Relaxed crystal structures

BaPb2Sb2 (P-3m1), relaxed in optB86b-vdW:
{"group": "P-3m1", "cell": {"a": 4.617, "c": 10.219}, "sites": [["Ba", "1a", 0, 0, 0], ["Pb", "2d", "1/3", "2/3", 0.3627], ["Sb", "2d", "1/3", "2/3", 0.7857]]}

BaZnSb2 (I4/mmm), relaxed in optB86b-vdW:
{"group": "I4/mmm", "cell": {"a": 4.471, "c": 23.664}, "sites": [["Ba", "4e", 0, 0, 0.1177], ["Zn", "4d", 0, 0.5, 0.25], ["Sb", "4c", 0, 0.5, 0], ["Sb", "4e", 0, 0, 0.3188]]}

BaSb2 (P21/m), relaxed in optB86b-vdW:
{"group": "P2_1/m", "cell": {"a": 5.179, "b": 4.409, "c": 9.68, "beta": 109.97}, "sites": [["Ba", "2e", 0.8717, 0.25, 0.2888], ["Sb", "2e", 0.1957, 0.25, 0.0225], ["Sb", "2e", 0.5623, 0.25, 0.608]]}

BaBi2Sb (P4/mmm), relaxed in optB86b-vdW:
{"group": "P4/mmm", "cell": {"a": 5.003, "c": 5.164}, "sites": [["Ba", "1a", 0, 0, 0], ["Sb", "1c", 0.5, 0.5, 0], ["Bi", "2e", 0, 0.5, 0.5]]}

BaPbBiSb (Pmmm), relaxed in optB86b-vdW:
{"group": "Pmmm", "cell": {"a": 4.883, "b": 5.109, "c": 5.19}, "sites": [["Ba", "1a", 0, 0, 0], ["Sb", "1f", 0.5, 0.5, 0], ["Pb", "1g", 0, 0.5, 0.5], ["Bi", "1d", 0.5, 0, 0.5]]}

Ba2PbBi3Sb2 (Cmmm), relaxed in optB86b-vdW:
{"group": "Cmmm", "cell": {"a": 9.905, "b": 10.113, "c": 5.163}, "sites": [["Pb", "2a", 0, 0, 0], ["Bi", "2b", 0.5, 0, 0], ["Bi", "4e", 0.25, 0.25, 0], ["Sb", "4h", 0.2466, 0, 0.5], ["Ba", "4j", 0, 0.2547, 0.5]]}

BaPb4Sb2Te3 (R-3m), relaxed in optB86b-vdW:
{"group": "R-3m", "cell": {"a": 4.559, "c": 58.149}, "sites": [["Ba", "3a", 0, 0, 0], ["Sb", "6c", 0, 0, 0.1028], ["Pb", "6c", 0, 0, 0.2006], ["Te", "6c", 0, 0, 0.2957], ["Pb", "6c", 0, 0, 0.4052], ["Te", "3b", 0, 0, 0.5]]}

PbSb (Fm-3m), relaxed in optB86b-vdW:
{"group": "Fm-3m", "cell": {"a": 6.325}, "sites": [["Pb", "4a", 0, 0, 0], ["Sb", "4b", 0.5, 0.5, 0.5]]}

BaBi2Sb (P3121), relaxed in optB86b-vdW:
{"group": "P3_121", "cell": {"a": 7.157, "c": 8.762}, "sites": [["Ba", "3a", 0.3163, 0, "1/3"], ["Sb", "3a", 0.8178, 0, "1/3"], ["Bi", "6c", 0.3281, 0.5042, 0.3258]]}

BaBi2Sb (P-3m1), relaxed in optB86b-vdW:
{"group": "P-3m1", "cell": {"a": 7.16, "c": 8.748}, "sites": [["Ba", "1a", 0, 0, 0], ["Ba", "2d", "1/3", "2/3", 0.6772], ["Sb", "3e", 0.5, 0, 0], ["Bi", "6i", 0.1674, 0.8326, 0.3347]]}

SrPbSb2 (P4/mmm), relaxed in optB86b-vdW:
{"group": "P4/mmm", "cell": {"a": 5.1, "c": 4.583}, "sites": [["Sr", "1a", 0, 0, 0], ["Pb", "1c", 0.5, 0.5, 0], ["Sb", "2e", 0, 0.5, 0.5]]}

BaPbSb2 (P4/mmm), relaxed in optB86b-vdW:
{"group": "P4/mmm", "cell": {"a": 5.134, "c": 4.777}, "sites": [["Ba", "1a", 0, 0, 0], ["Pb", "1c", 0.5, 0.5, 0], ["Sb", "2e", 0, 0.5, 0.5]]}
